Relaxed point defects in OC35Al2Si34 (Amm2)

Each is one defect in a periodic cell, named by the atoms that it adds and removes. Nearby atoms may have rearranged, and its site needn't be the most stable one. Unless it was free, the lattice is the bulk crystal's, which may come from another functional.

One C vacancy (Al6C104O3Si102, charge +2), relaxed in r2SCAN:
215
Lattice="0 0 8.7354 0 -9.2471 4.3677 27.776 0 0" pbc="T T T"
C 6.182 0.001 0.005
C 21.594 0.001 0.006
C 24.715 0.001 0.013
Al -0.001 -1.582 1.063
Si 3.133 -1.547 1.093
Si 6.209 -1.545 1.09
Si 9.281 -1.54 1.092
Si 12.352 -1.54 1.096
Si 15.424 -1.54 1.096
Si 18.495 -1.541 1.093
Si 21.567 -1.545 1.091
Si 24.644 -1.547 1.094
C 1.609 -4.629 2.197
C 7.731 -4.623 2.185
C 10.808 -4.622 2.189
C 13.888 -4.623 2.192
C 16.967 -4.623 2.19
C 20.044 -4.623 2.186
C 23.119 -4.624 2.184
C 26.167 -4.628 2.198
C 1.586 -1.527 2.23
C 4.656 -1.539 2.184
C 7.731 -1.54 2.185
C 10.808 -1.54 2.188
C 13.888 -1.54 2.191
C 16.968 -1.54 2.189
C 20.045 -1.54 2.186
C 23.12 -1.54 2.184
C 26.19 -1.528 2.231
Si 1.661 -3.098 3.197
Si 26.121 -3.097 3.203
Si 1.558 -6.164 3.262
Si 4.663 -6.165 3.282
Si 7.744 -6.163 3.276
Si 10.817 -6.164 3.279
Si 13.888 -6.164 3.282
Si 16.959 -6.164 3.28
Si 20.032 -6.163 3.277
Si 23.113 -6.165 3.282
Si 26.218 -6.163 3.262
Si 4.666 -3.087 3.27
Si 7.74 -3.082 3.274
Si 10.815 -3.081 3.279
Si 13.888 -3.081 3.281
Si 16.961 -3.081 3.279
Si 20.035 -3.082 3.275
Si 23.11 -3.087 3.272
Si 4.692 0.001 3.264
Si 7.747 0.001 3.274
Si 13.888 0.001 3.28
Si 16.959 0.001 3.279
Si 20.028 0.001 3.274
Si 23.084 0 3.265
C 0 -6.175 4.224
O 27.769 -3.044 4.233
C 3.061 -9.246 4.379
C 9.265 -9.246 4.371
C 12.347 -9.246 4.373
C 15.429 -9.246 4.374
C 18.51 -9.246 4.372
C 3.1 -6.175 4.37
C 6.191 -6.162 4.369
C 9.269 -6.163 4.371
C 12.348 -6.163 4.375
C 15.427 -6.163 4.375
C 18.507 -6.163 4.372
C 21.585 -6.162 4.37
C 24.675 -6.175 4.371
C 3.082 -3.086 4.385
C 6.183 -3.081 4.371
C 9.265 -3.082 4.371
C 12.347 -3.082 4.375
C 15.428 -3.082 4.375
C 18.51 -3.082 4.372
C 21.593 -3.082 4.373
C 24.694 -3.086 4.385
C 3.144 0.001 4.394
C 6.196 0.001 4.373
C 21.579 0.001 4.373
C 24.631 0 4.395
Al 0 -7.667 5.431
Al -0.002 -4.688 5.445
Al -0.001 -1.512 5.404
Si 3.132 -7.699 5.461
Si 6.21 -7.701 5.457
Si 9.281 -7.704 5.46
Si 12.352 -7.705 5.464
Si 15.423 -7.705 5.464
Si 18.495 -7.704 5.461
Si 21.566 -7.701 5.459
Si 24.643 -7.699 5.462
Si 3.125 -4.641 5.467
Si 6.207 -4.624 5.462
Si 9.28 -4.623 5.462
Si 12.352 -4.623 5.465
Si 15.423 -4.623 5.466
Si 18.496 -4.623 5.463
Si 21.569 -4.624 5.463
Si 24.651 -4.641 5.467
Si 3.145 -1.544 5.47
Si 6.211 -1.542 5.462
Si 9.281 -1.54 5.46
Si 12.352 -1.54 5.464
Si 15.423 -1.54 5.464
Si 18.495 -1.54 5.461
Si 21.565 -1.542 5.463
Si 24.631 -1.544 5.471
C 1.601 -1.531 6.528
C 26.174 -1.531 6.53
C 1.586 -7.714 6.599
C 4.657 -7.706 6.551
C 7.731 -7.705 6.553
C 10.808 -7.705 6.556
C 13.888 -7.705 6.558
C 16.967 -7.705 6.557
C 20.044 -7.705 6.554
C 23.119 -7.707 6.552
C 26.19 -7.715 6.599
C 1.606 -4.614 6.563
C 4.657 -4.622 6.552
C 7.731 -4.622 6.553
C 10.808 -4.622 6.557
C 13.888 -4.623 6.56
C 16.967 -4.622 6.558
C 20.045 -4.622 6.554
C 23.119 -4.622 6.553
C 26.169 -4.615 6.564
C 4.662 -1.543 6.556
C 7.733 -1.541 6.554
C 10.809 -1.541 6.556
C 13.888 -1.541 6.558
C 16.967 -1.541 6.556
C 20.043 -1.541 6.555
C 23.114 -1.543 6.557
Si 1.718 -9.245 7.601
Si 10.817 -9.246 7.646
Si 26.056 -9.246 7.6
Si 4.666 -6.16 7.639
Si 7.74 -6.163 7.642
Si 10.815 -6.164 7.647
Si 13.888 -6.164 7.649
Si 16.961 -6.164 7.647
Si 20.036 -6.164 7.643
Si 23.11 -6.16 7.64
Si 1.657 -6.145 7.567
Si 26.121 -6.146 7.569
Si 1.558 -3.081 7.629
Si 4.662 -3.082 7.648
Si 7.743 -3.083 7.644
Si 10.817 -3.081 7.647
Si 13.888 -3.081 7.649
Si 16.959 -3.081 7.648
Si 20.032 -3.083 7.645
Si 23.114 -3.082 7.649
Si 26.218 -3.082 7.63
Si 4.666 0 7.639
Si 13.888 0.001 7.647
Si 16.961 0.001 7.646
Si 20.035 0.001 7.642
Si 23.11 -0.001 7.64
O -0.003 -6.201 8.599
C 0 -3.075 8.591
O 0 0 8.589
C 9.27 -9.246 8.738
C 12.348 -9.246 8.741
C 15.427 -9.246 8.741
C 18.506 -9.246 8.739
C 6.182 -6.164 8.739
C 9.265 -6.163 8.739
C 12.347 -6.163 8.742
C 15.428 -6.163 8.743
C 18.51 -6.163 8.74
C 21.594 -6.165 8.74
C 3.1 -3.071 8.737
C 6.19 -3.083 8.737
C 9.269 -3.081 8.739
C 12.348 -3.081 8.742
C 15.427 -3.082 8.743
C 18.507 -3.082 8.74
C 21.585 -3.083 8.738
C 24.676 -3.071 8.738
C 3.08 -6.16 8.753
C 24.695 -6.16 8.753
Al -0.001 -7.739 9.77
Si 3.145 -7.703 9.838
Si 6.21 -7.704 9.83
Si 9.281 -7.705 9.828
Si 12.352 -7.706 9.831
Si 15.424 -7.706 9.832
Si 18.495 -7.705 9.829
Si 21.565 -7.705 9.831
Si 24.63 -7.703 9.839
Al -0.001 -4.56 9.815
Si 3.126 -4.606 9.834
Si 6.207 -4.621 9.829
Si 9.28 -4.622 9.829
Si 12.352 -4.622 9.833
Si 15.423 -4.622 9.833
Si 18.495 -4.622 9.83
Si 21.569 -4.622 9.83
Si 24.65 -4.606 9.835
C 1.601 -7.711 10.897
C 4.661 -7.704 10.924
C 7.732 -7.704 10.921
C 10.808 -7.704 10.923
C 13.888 -7.704 10.926
C 16.967 -7.704 10.924
C 20.043 -7.704 10.922
C 23.114 -7.704 10.925
C 26.174 -7.711 10.898
C 4.656 -4.624 10.919
Si 1.639 -9.245 11.912
Si 26.136 -9.245 11.913
Si 7.741 -9.246 12.009
Si 10.815 -9.246 12.013

One C vacancy (Al6C104O3Si102, charge +1, atomic moments summing to 0.4 μB), relaxed in r2SCAN:
215
Lattice="0 0 8.7354 0 -9.2471 4.3677 27.776 0 0" pbc="T T T"
C 3.063 0.001 0.01
C 6.184 0.001 0.005
C 21.592 0.001 0.005
C 24.712 0.001 0.01
Al -0.001 -1.578 1.08
Si 3.122 -1.544 1.101
Si 6.207 -1.545 1.091
Si 9.279 -1.541 1.094
Si 12.352 -1.54 1.095
Si 15.424 -1.54 1.095
Si 18.497 -1.541 1.094
Si 21.569 -1.544 1.092
Si 24.654 -1.544 1.102
C 1.609 -4.63 2.197
C 4.658 -4.623 2.184
C 7.735 -4.623 2.188
C 10.811 -4.622 2.189
C 13.888 -4.623 2.189
C 16.965 -4.622 2.189
C 20.041 -4.623 2.188
C 23.117 -4.623 2.184
C 26.167 -4.63 2.198
C 1.597 -1.52 2.234
C 4.664 -1.538 2.181
C 7.737 -1.54 2.186
C 10.812 -1.54 2.188
C 13.888 -1.54 2.189
C 16.964 -1.54 2.188
C 20.039 -1.54 2.186
C 23.112 -1.538 2.182
C 26.179 -1.52 2.235
Si 1.654 -3.089 3.193
Si 26.124 -3.089 3.195
Si 1.553 -6.174 3.254
Si 4.658 -6.165 3.283
Si 7.74 -6.163 3.279
Si 10.814 -6.163 3.279
Si 13.888 -6.164 3.279
Si 16.962 -6.163 3.28
Si 20.036 -6.162 3.279
Si 23.118 -6.165 3.284
Si 26.222 -6.174 3.254
Si 4.662 -3.083 3.27
Si 7.737 -3.081 3.276
Si 10.813 -3.081 3.279
Si 13.888 -3.082 3.279
Si 16.963 -3.081 3.279
Si 20.038 -3.081 3.277
Si 23.114 -3.083 3.271
Si 4.704 0 3.271
Si 7.753 0.001 3.276
Si 20.022 0.001 3.277
Si 23.071 0 3.272
C 0 -6.178 4.227
O -0.002 -3.037 4.221
C 9.269 -9.246 4.372
C 12.349 -9.246 4.372
C 15.427 -9.246 4.372
C 18.507 -9.246 4.372
C 3.102 -6.177 4.369
C 6.195 -6.16 4.371
C 9.272 -6.163 4.372
C 12.35 -6.163 4.372
C 15.426 -6.163 4.373
C 18.503 -6.163 4.372
C 21.581 -6.16 4.372
C 24.673 -6.177 4.369
C 3.084 -3.085 4.383
C 6.186 -3.081 4.373
C 9.269 -3.081 4.372
C 12.349 -3.081 4.373
C 15.427 -3.081 4.373
C 18.507 -3.081 4.373
C 21.59 -3.081 4.373
C 24.691 -3.085 4.384
C 3.207 0 4.392
C 6.22 0.001 4.372
C 21.555 0.001 4.373
C 24.568 0 4.392
Al -0.001 -1.443 5.339
Al 0 -7.671 5.45
Al -0.001 -4.679 5.44
Si 3.122 -7.703 5.469
Si 6.207 -7.701 5.459
Si 9.279 -7.704 5.461
Si 12.351 -7.705 5.463
Si 15.424 -7.705 5.463
Si 18.497 -7.704 5.462
Si 21.569 -7.701 5.46
Si 24.654 -7.703 5.47
Si 3.12 -4.64 5.464
Si 6.203 -4.623 5.464
Si 9.277 -4.623 5.463
Si 12.351 -4.623 5.463
Si 15.425 -4.623 5.464
Si 18.499 -4.623 5.464
Si 21.573 -4.623 5.465
Si 24.656 -4.64 5.464
Si 3.148 -1.534 5.467
Si 6.211 -1.539 5.464
Si 9.28 -1.54 5.463
Si 12.352 -1.54 5.463
Si 15.424 -1.54 5.463
Si 18.496 -1.54 5.463
Si 21.565 -1.539 5.464
Si 24.627 -1.534 5.468
C 4.665 -7.708 6.549
C 23.111 -7.708 6.549
C 1.594 -1.527 6.516
C 26.181 -1.527 6.517
C 1.597 -7.722 6.603
C 7.737 -7.705 6.554
C 10.812 -7.704 6.556
C 13.888 -7.705 6.556
C 16.964 -7.704 6.556
C 20.039 -7.705 6.554
C 26.178 -7.722 6.603
C 1.607 -4.613 6.564
C 4.659 -4.623 6.552
C 7.734 -4.622 6.556
C 10.811 -4.622 6.556
C 13.888 -4.622 6.557
C 16.965 -4.622 6.557
C 20.041 -4.622 6.556
C 23.117 -4.623 6.553
C 26.169 -4.614 6.564
C 4.669 -1.545 6.56
C 7.738 -1.541 6.557
C 10.812 -1.54 6.556
C 13.888 -1.54 6.556
C 16.963 -1.54 6.557
C 20.038 -1.541 6.557
C 23.106 -1.545 6.56
Si 10.818 -9.246 7.646
Si 13.888 -9.246 7.647
Si 16.958 -9.246 7.647
Si 1.653 -6.154 7.561
Si 4.662 -6.164 7.638
Si 7.737 -6.165 7.644
Si 10.813 -6.164 7.646
Si 13.888 -6.164 7.647
Si 16.963 -6.164 7.647
Si 20.039 -6.165 7.645
Si 23.114 -6.164 7.639
Si 26.124 -6.154 7.562
Si 1.553 -3.072 7.622
Si 4.658 -3.082 7.65
Si 7.74 -3.083 7.647
Si 10.814 -3.082 7.647
Si 13.888 -3.081 7.647
Si 16.961 -3.082 7.648
Si 20.036 -3.083 7.647
Si 26.222 -3.072 7.622
Si 4.658 0 7.641
Si 7.737 0.001 7.644
Si 13.888 0.001 7.646
Si 20.039 0.001 7.645
Si 23.117 0 7.642
Si 1.696 -9.246 7.688
Si 26.08 -9.246 7.689
Si 23.118 -3.082 7.651
O -0.001 -6.21 8.586
C 0 -3.072 8.594
O 0 0 8.591
C 9.28 -9.246 8.739
C 12.351 -9.246 8.74
C 15.424 -9.246 8.74
C 18.496 -9.246 8.74
C 6.186 -6.165 8.741
C 9.269 -6.163 8.74
C 12.349 -6.163 8.74
C 15.427 -6.163 8.741
C 18.507 -6.163 8.741
C 21.59 -6.165 8.741
C 3.102 -3.071 8.735
C 6.194 -3.085 8.739
C 9.272 -3.082 8.74
C 12.35 -3.081 8.74
C 15.426 -3.081 8.74
C 18.503 -3.082 8.74
C 21.581 -3.085 8.739
C 24.674 -3.071 8.736
C 3.084 -6.161 8.751
C 24.692 -6.161 8.751
Al -0.001 -7.808 9.704
Si 3.148 -7.713 9.835
Si 6.211 -7.707 9.831
Si 9.28 -7.705 9.83
Si 12.352 -7.705 9.83
Si 15.424 -7.705 9.831
Si 18.496 -7.705 9.831
Si 21.565 -7.707 9.832
Si 24.627 -7.713 9.835
Al 0 -4.569 9.81
Si 3.121 -4.607 9.832
Si 6.203 -4.623 9.832
Si 9.277 -4.622 9.831
Si 12.351 -4.622 9.831
Si 15.425 -4.622 9.831
Si 18.499 -4.622 9.831
Si 21.572 -4.623 9.832
Si 24.655 -4.607 9.833
C 1.594 -7.715 10.885
C 4.668 -7.702 10.927
C 7.738 -7.704 10.925
C 10.812 -7.704 10.924
C 13.888 -7.704 10.924
C 16.964 -7.704 10.924
C 20.038 -7.704 10.925
C 23.107 -7.702 10.928
C 26.181 -7.715 10.886
Si 1.635 -9.245 11.906
Si 26.14 -9.245 11.906
Si 10.813 -9.246 12.014
Si 16.962 -9.246 12.014

One Al vacancy (Al5C105O3Si102, charge -3), loosely relaxed in r2SCAN:
215
Lattice="0 0 8.7354 0 -9.2471 4.3677 27.776 0 0" pbc="T T T"
C 6.182 -0.002 0.001
C 9.268 0.001 0.001
C 21.596 0 0.001
Al 0.001 -1.504 1.035
Si 3.092 -1.542 1.094
Si 6.174 -1.542 1.095
Si 9.26 -1.54 1.095
Si 12.346 -1.539 1.096
Si 15.431 -1.538 1.097
Si 18.517 -1.539 1.095
Si 21.603 -1.54 1.095
Si 24.687 -1.54 1.095
C 1.625 -4.622 2.196
C 4.671 -4.622 2.191
C 7.736 -4.623 2.185
C 10.811 -4.622 2.186
C 13.888 -4.621 2.188
C 16.965 -4.621 2.187
C 20.041 -4.621 2.185
C 23.106 -4.62 2.191
C 26.151 -4.621 2.195
C 1.606 -1.525 2.195
C 4.659 -1.54 2.184
C 7.734 -1.54 2.185
C 10.811 -1.54 2.186
C 13.889 -1.54 2.187
C 16.967 -1.539 2.186
C 20.044 -1.538 2.185
C 23.118 -1.539 2.184
C 26.172 -1.524 2.196
Si 1.608 -3.077 3.184
Si 26.17 -3.076 3.184
Si 1.528 -6.178 3.281
Si 4.627 -6.167 3.283
Si 7.719 -6.165 3.278
Si 10.805 -6.164 3.278
Si 13.889 -6.164 3.279
Si 16.973 -6.163 3.279
Si 20.058 -6.163 3.278
Si 23.15 -6.165 3.283
Si 26.246 -6.179 3.279
Si 4.624 -3.082 3.275
Si 7.712 -3.082 3.276
Si 10.802 -3.081 3.279
Si 13.889 -3.081 3.28
Si 16.975 -3.08 3.279
Si 20.065 -3.08 3.277
Si 23.153 -3.081 3.275
C -0.002 -6.117 4.156
O 0 -3.05 4.196
C 0.001 -0.004 4.233
C 3.06 -9.245 4.374
C 12.349 -9.245 4.369
C 15.428 -9.245 4.37
C 18.509 -9.245 4.369
C 24.718 -9.245 4.373
C 3.115 -6.167 4.368
C 6.199 -6.166 4.368
C 9.274 -6.163 4.369
C 12.351 -6.163 4.37
C 15.427 -6.162 4.371
C 18.503 -6.162 4.37
C 21.578 -6.164 4.368
C 24.661 -6.165 4.37
C 3.072 -3.085 4.379
C 6.184 -3.081 4.372
C 9.267 -3.081 4.37
C 12.349 -3.081 4.371
C 15.428 -3.08 4.372
C 18.509 -3.08 4.37
C 21.594 -3.08 4.373
C 24.705 -3.084 4.38
C 3.121 -0.014 4.381
C 6.196 0 4.369
C 9.273 0.001 4.369
C 24.657 -0.013 4.38
Al 0.002 -1.507 5.425
Si 3.045 -7.691 5.477
Si 6.179 -7.706 5.463
Si 9.264 -7.705 5.462
Si 12.347 -7.705 5.463
Si 15.43 -7.704 5.463
Si 18.513 -7.703 5.463
Si 21.598 -7.705 5.463
Si 24.73 -7.691 5.476
Al 0.001 -4.823 5.481
Si 3.087 -4.646 5.461
Si 6.173 -4.628 5.462
Si 9.26 -4.623 5.463
Si 12.346 -4.623 5.465
Si 15.43 -4.622 5.465
Si 18.517 -4.622 5.464
Si 21.604 -4.626 5.463
Si 24.689 -4.645 5.462
Si 3.1 -1.534 5.466
Si 6.177 -1.538 5.464
Si 9.262 -1.54 5.463
Si 12.347 -1.539 5.464
Si 15.431 -1.539 5.465
Si 18.516 -1.538 5.463
Si 21.601 -1.537 5.465
Si 24.68 -1.532 5.466
C 4.671 -7.712 6.54
C 23.105 -7.711 6.541
C 1.673 -7.7 6.624
C 7.742 -7.706 6.551
C 10.814 -7.704 6.553
C 13.889 -7.704 6.554
C 16.963 -7.704 6.553
C 20.035 -7.705 6.552
C 26.102 -7.698 6.623
C 1.615 -4.621 6.583
C 4.656 -4.626 6.551
C 7.733 -4.623 6.552
C 10.81 -4.622 6.554
C 13.888 -4.621 6.556
C 16.966 -4.621 6.555
C 20.044 -4.623 6.553
C 23.12 -4.625 6.552
C 26.162 -4.617 6.583
C 1.62 -1.553 6.56
C 26.16 -1.552 6.56
C 4.667 -1.547 6.556
C 7.736 -1.541 6.552
C 10.812 -1.54 6.554
C 13.889 -1.539 6.555
C 16.966 -1.539 6.554
C 20.042 -1.54 6.553
C 23.113 -1.546 6.556
Si 1.632 -6.198 7.544
Si 26.143 -6.195 7.542
Si 1.543 -9.209 7.61
Si 4.626 -9.241 7.644
Si 7.718 -9.245 7.645
Si 10.804 -9.245 7.645
Si 13.889 -9.245 7.645
Si 16.973 -9.244 7.646
Si 20.06 -9.244 7.646
Si 23.152 -9.241 7.644
Si 26.236 -9.208 7.61
Si 4.62 -6.176 7.638
Si 7.713 -6.167 7.643
Si 10.802 -6.164 7.646
Si 13.889 -6.164 7.646
Si 16.975 -6.164 7.646
Si 20.064 -6.166 7.644
Si 23.157 -6.175 7.639
Si 1.549 -3.082 7.632
Si 4.632 -3.086 7.646
Si 7.718 -3.082 7.644
Si 10.804 -3.081 7.647
Si 13.889 -3.08 7.648
Si 16.973 -3.08 7.647
Si 20.06 -3.081 7.645
Si 23.146 -3.085 7.646
Si 26.23 -3.08 7.633
Si 4.613 0 7.645
Si 7.711 0 7.644
O 0.001 -0.141 8.426
O -0.001 -6.155 8.62
C 0.001 -3.076 8.61
C 12.35 -9.246 8.737
C 15.427 -9.246 8.738
C 18.504 -9.245 8.738
C 21.581 -9.246 8.738
C 6.185 -6.166 8.738
C 9.269 -6.163 8.737
C 12.349 -6.163 8.738
C 15.428 -6.162 8.738
C 18.508 -6.162 8.738
C 21.593 -6.165 8.739
C 3.12 -3.078 8.741
C 6.197 -3.083 8.738
C 9.272 -3.081 8.737
C 12.35 -3.081 8.739
C 15.427 -3.08 8.739
C 18.505 -3.08 8.737
C 21.58 -3.082 8.738
C 24.657 -3.076 8.742
C 3.086 -6.151 8.768
C 24.692 -6.15 8.769
Al 0.002 -7.746 9.792
Si 3.096 -7.721 9.829
Si 6.175 -7.709 9.831
Si 9.26 -7.705 9.83
Si 12.346 -7.705 9.831
Si 15.431 -7.704 9.831
Si 18.517 -7.704 9.831
Si 21.604 -7.707 9.832
Si 24.682 -7.721 9.829
Al 0.001 -4.574 9.812
Si 3.109 -4.607 9.837
Si 6.178 -4.624 9.83
Si 9.262 -4.622 9.83
Si 12.347 -4.622 9.833
Si 15.43 -4.622 9.833
Si 18.515 -4.621 9.831
Si 21.599 -4.622 9.83
Si 24.668 -4.605 9.837
C 1.612 -7.701 10.925
C 4.661 -7.706 10.922
C 7.735 -7.705 10.921
C 10.811 -7.704 10.92
C 13.889 -7.704 10.921
C 16.966 -7.703 10.921
C 20.043 -7.704 10.921
C 23.118 -7.704 10.923
C 26.167 -7.701 10.923
Si 1.561 -9.241 11.941
Si 26.219 -9.24 11.942
Si 10.802 -9.246 12.013
Si 13.889 -9.245 12.013
Si 16.975 -9.245 12.014
Si 20.066 -9.246 12.012
Si 23.165 -9.246 12.012

One Al vacancy (Al5C105O3Si102, charge -1, atomic moments summing to 1 μB), relaxed in r2SCAN:
215
Lattice="0 0 8.7354 0 -9.2471 4.3677 27.776 0 0" pbc="T T T"
C 3.051 -0.002 0.006
C 6.172 -0.001 0.004
C 9.262 0 0.003
C 12.347 0 0
C 15.43 0 0
C 18.515 0 0.003
C 21.605 -0.001 0.004
C 24.726 -0.002 0.006
Al 0.001 -1.519 1.026
Si 3.101 -1.546 1.096
Si 6.182 -1.543 1.096
Si 9.263 -1.541 1.096
Si 12.346 -1.541 1.093
Si 15.431 -1.541 1.093
Si 18.514 -1.541 1.096
Si 21.596 -1.543 1.096
Si 24.677 -1.547 1.096
C 1.609 -4.628 2.203
C 4.661 -4.624 2.189
C 7.731 -4.624 2.188
C 10.809 -4.623 2.186
C 13.889 -4.623 2.184
C 16.968 -4.623 2.186
C 20.046 -4.623 2.189
C 23.117 -4.624 2.189
C 26.168 -4.628 2.203
C 1.6 -1.527 2.191
C 4.654 -1.539 2.185
C 7.729 -1.541 2.187
C 10.809 -1.541 2.186
C 13.889 -1.541 2.184
C 16.968 -1.541 2.186
C 20.048 -1.541 2.188
C 23.123 -1.539 2.185
C 26.177 -1.527 2.191
Si 1.619 -3.075 3.186
Si 26.159 -3.075 3.186
Si 1.573 -6.187 3.266
Si 4.642 -6.167 3.28
Si 7.722 -6.166 3.28
Si 10.805 -6.165 3.278
Si 13.889 -6.165 3.276
Si 16.973 -6.165 3.278
Si 20.055 -6.165 3.28
Si 23.135 -6.167 3.28
Si 26.204 -6.187 3.266
Si 4.636 -3.082 3.273
Si 7.717 -3.082 3.279
Si 10.803 -3.082 3.278
Si 13.889 -3.082 3.277
Si 16.975 -3.082 3.279
Si 20.06 -3.082 3.28
Si 23.141 -3.081 3.273
Si 7.721 0.001 3.279
Si 10.805 0.001 3.278
Si 13.889 0 3.276
Si 16.973 0.001 3.278
Si 20.056 0.001 3.279
C 0.001 -6.067 4.157
O 0.001 -3.076 4.215
C 0.001 -0.006 4.237
C 3.116 -6.165 4.37
C 6.191 -6.164 4.371
C 9.269 -6.164 4.371
C 12.349 -6.164 4.368
C 15.428 -6.164 4.368
C 18.508 -6.164 4.371
C 21.586 -6.164 4.371
C 24.662 -6.165 4.37
C 3.072 -3.084 4.376
C 6.179 -3.081 4.375
C 9.265 -3.082 4.372
C 12.348 -3.082 4.369
C 15.429 -3.082 4.369
C 18.513 -3.082 4.372
C 21.599 -3.081 4.376
C 24.705 -3.084 4.376
C 3.111 -0.002 4.369
C 6.189 0.001 4.37
C 9.269 0 4.37
C 12.349 0 4.368
C 15.428 0 4.368
C 18.508 0.001 4.37
C 21.588 0.001 4.37
C 24.666 -0.001 4.369
Al 0.001 -1.505 5.435
Si 3.069 -7.695 5.454
Si 6.177 -7.705 5.463
Si 9.262 -7.705 5.463
Si 12.346 -7.705 5.46
Si 15.431 -7.705 5.461
Si 18.516 -7.705 5.463
Si 21.6 -7.705 5.463
Si 24.707 -7.695 5.454
Al 0.001 -4.72 5.486
Si 3.104 -4.637 5.463
Si 6.183 -4.626 5.465
Si 9.263 -4.624 5.464
Si 12.346 -4.624 5.461
Si 15.431 -4.624 5.461
Si 18.514 -4.624 5.464
Si 21.594 -4.626 5.465
Si 24.673 -4.637 5.463
Si 3.105 -1.532 5.461
Si 6.183 -1.537 5.465
Si 9.263 -1.539 5.464
Si 12.347 -1.54 5.461
Si 15.431 -1.54 5.461
Si 18.514 -1.539 5.464
Si 21.594 -1.537 5.466
Si 24.672 -1.532 5.461
C 4.647 -7.708 6.548
C 23.131 -7.708 6.548
C 1.659 -7.689 6.628
C 7.727 -7.706 6.553
C 10.808 -7.706 6.552
C 13.889 -7.706 6.551
C 16.969 -7.706 6.553
C 20.05 -7.706 6.554
C 26.117 -7.689 6.63
C 1.616 -4.608 6.576
C 4.654 -4.623 6.553
C 7.73 -4.623 6.556
C 10.809 -4.623 6.554
C 13.889 -4.623 6.552
C 16.968 -4.623 6.554
C 20.047 -4.623 6.556
C 23.123 -4.623 6.553
C 26.162 -4.608 6.576
C 1.619 -1.556 6.553
C 26.158 -1.556 6.553
C 4.656 -1.544 6.552
C 7.731 -1.541 6.556
C 10.809 -1.541 6.554
C 13.889 -1.541 6.552
C 16.968 -1.541 6.554
C 20.047 -1.541 6.556
C 23.121 -1.543 6.553
Si 1.536 -9.237 7.622
Si 4.635 -9.245 7.645
Si 23.142 -9.245 7.645
Si 26.241 -9.238 7.623
Si 1.619 -6.155 7.559
Si 4.629 -6.168 7.641
Si 7.716 -6.166 7.646
Si 10.803 -6.165 7.645
Si 13.889 -6.165 7.643
Si 16.975 -6.165 7.645
Si 20.061 -6.166 7.646
Si 23.148 -6.168 7.642
Si 26.161 -6.155 7.562
Si 1.556 -3.074 7.636
Si 4.638 -3.083 7.648
Si 7.722 -3.082 7.648
Si 10.805 -3.082 7.646
Si 13.889 -3.082 7.644
Si 16.972 -3.082 7.647
Si 20.055 -3.082 7.648
Si 23.139 -3.082 7.649
Si 26.221 -3.074 7.636
Si 1.565 -0.009 7.569
Si 4.621 -0.001 7.643
Si 7.714 0 7.646
Si 10.802 0.001 7.646
Si 13.889 0 7.644
Si 16.976 0.001 7.646
Si 20.064 0.001 7.646
Si 23.156 -0.001 7.643
Si 26.212 -0.009 7.569
O 0.001 -0.13 8.434
O -0.002 -6.151 8.609
C 0.001 -3.078 8.6
C 6.177 -6.165 8.74
C 9.264 -6.165 8.738
C 12.348 -6.164 8.736
C 15.429 -6.164 8.736
C 18.513 -6.164 8.739
C 21.6 -6.165 8.741
C 3.113 -3.08 8.745
C 6.191 -3.083 8.739
C 9.269 -3.082 8.739
C 12.349 -3.082 8.736
C 15.428 -3.082 8.736
C 18.508 -3.082 8.739
C 21.587 -3.083 8.74
C 24.664 -3.08 8.745
C 3.073 -6.158 8.76
C 24.704 -6.158 8.76
Al 0 -7.752 9.802
Si 3.102 -7.722 9.832
Si 6.182 -7.709 9.832
Si 9.263 -7.706 9.831
Si 12.346 -7.706 9.828
Si 15.431 -7.706 9.828
Si 18.515 -7.706 9.831
Si 21.596 -7.709 9.832
Si 24.675 -7.721 9.832
Al 0 -4.562 9.81
Si 3.111 -4.609 9.837
Si 6.185 -4.623 9.832
Si 9.264 -4.623 9.831
Si 12.347 -4.623 9.829
Si 15.431 -4.623 9.829
Si 18.513 -4.623 9.832
Si 21.592 -4.622 9.833
Si 24.666 -4.609 9.837
C 1.608 -7.707 10.93
C 4.655 -7.706 10.921
C 7.729 -7.705 10.922
C 10.809 -7.705 10.92
C 13.889 -7.705 10.919
C 16.969 -7.705 10.921
C 20.048 -7.705 10.922
C 23.123 -7.706 10.921
C 26.169 -7.707 10.93
